Relaxed surfaces of Na2CaGeO4 (Pmn21)

Miller indices refer to the conventional cell with roughly a = 6.9 Å, b = 6.3 Å, c = 5.5 Å. A slab's termination, or an adsorbate's site, needn't be the most stable one. Unless it was free, the lattice is the bulk crystal's, which may come from another functional.

A (010) slab (4 Ca, 4 Ge, 8 Na and 16 O atoms), relaxed in r2SCAN:
32
Lattice="5.4709 0 0 0 6.9124 0 0 0 25.5327" pbc="T T F"
Na 0.028 1.745 7.627
Na 0.028 5.168 7.627
O 3.287 1.965 7.785
O 3.287 4.947 7.785
O 0.988 3.456 8.558
Ge 2.756 3.456 8.554
Ca 2.799 0 8.759
O 0.513 0 9.017
O 3.292 3.456 10.259
Ca 0.078 3.456 10.561
Ge 5.464 0 10.725
O 3.71 0 10.768
O 0.554 1.464 11.537
O 0.554 5.448 11.537
Na 2.823 1.776 11.761
Na 2.823 5.137 11.761
Na 0.088 1.681 13.772
Na 0.088 5.232 13.772
O 3.289 1.992 13.996
O 3.289 4.921 13.996
O 0.975 3.456 14.765
Ge 2.728 3.456 14.807
Ca 2.814 0 14.972
O 0.556 0 15.274
O 3.249 3.456 16.516
Ca 0.064 3.456 16.774
Ge 0.02 0 16.979
O 3.724 0 16.974
O 0.551 1.491 17.748
O 0.551 5.422 17.748
Na 2.764 1.711 17.906
Na 2.764 5.201 17.906

A (110) slab (6 Ca, 6 Ge, 12 Na and 24 O atoms), relaxed in r2SCAN:
48
Lattice="5.4709 0 0 0 9.3293 0 0 0 27.9435" pbc="T T F"
Ca 2.742 8.658 7.677
O 0.548 8.869 7.733
Na 0.015 6.657 7.834
O 3.254 6.571 8.091
Na 2.835 2.836 8.584
O 0.695 2.316 8.726
O 3.729 0.806 8.88
Ge 0.034 0.737 8.961
O 0.97 5.997 9.679
Ge 2.726 6.028 9.693
Na 0.097 3.988 10.078
O 3.307 4.419 10.108
O 0.476 0.103 10.567
Na 2.813 0.169 10.89
O 3.253 7.211 10.907
Ca 0.054 7.326 11.184
Ca 2.798 3.625 12.177
Na 0.08 1.515 12.336
O 0.532 3.805 12.39
O 3.261 1.468 12.704
Na 2.808 6.958 13.19
O 0.547 6.57 13.267
Ge 5.462 4.935 13.646
O 3.703 4.972 13.655
O 0.968 0.883 14.289
Ge 2.726 0.92 14.298
O 3.282 8.614 14.677
Na 0.072 8.226 14.753
O 0.525 4.387 15.24
O 3.267 2.05 15.554
Na 2.815 4.339 15.608
Ca 0.062 2.23 15.767
Ca 2.79 7.858 16.76
O 0.517 7.973 17.036
Na 0.077 5.686 17.054
O 3.211 5.752 17.377
O 0.572 1.435 17.835
Na 2.832 1.867 17.865
O 3.706 9.187 18.264
Ge 5.461 9.156 18.251
Ge 2.769 5.117 18.982
O 0.994 5.048 19.063
O 3.431 3.539 19.217
Na 0.1 3.018 19.359
O 0.519 8.613 19.852
Na 2.75 8.527 20.109
O 3.284 6.315 20.211
Ca 0.006 6.526 20.267
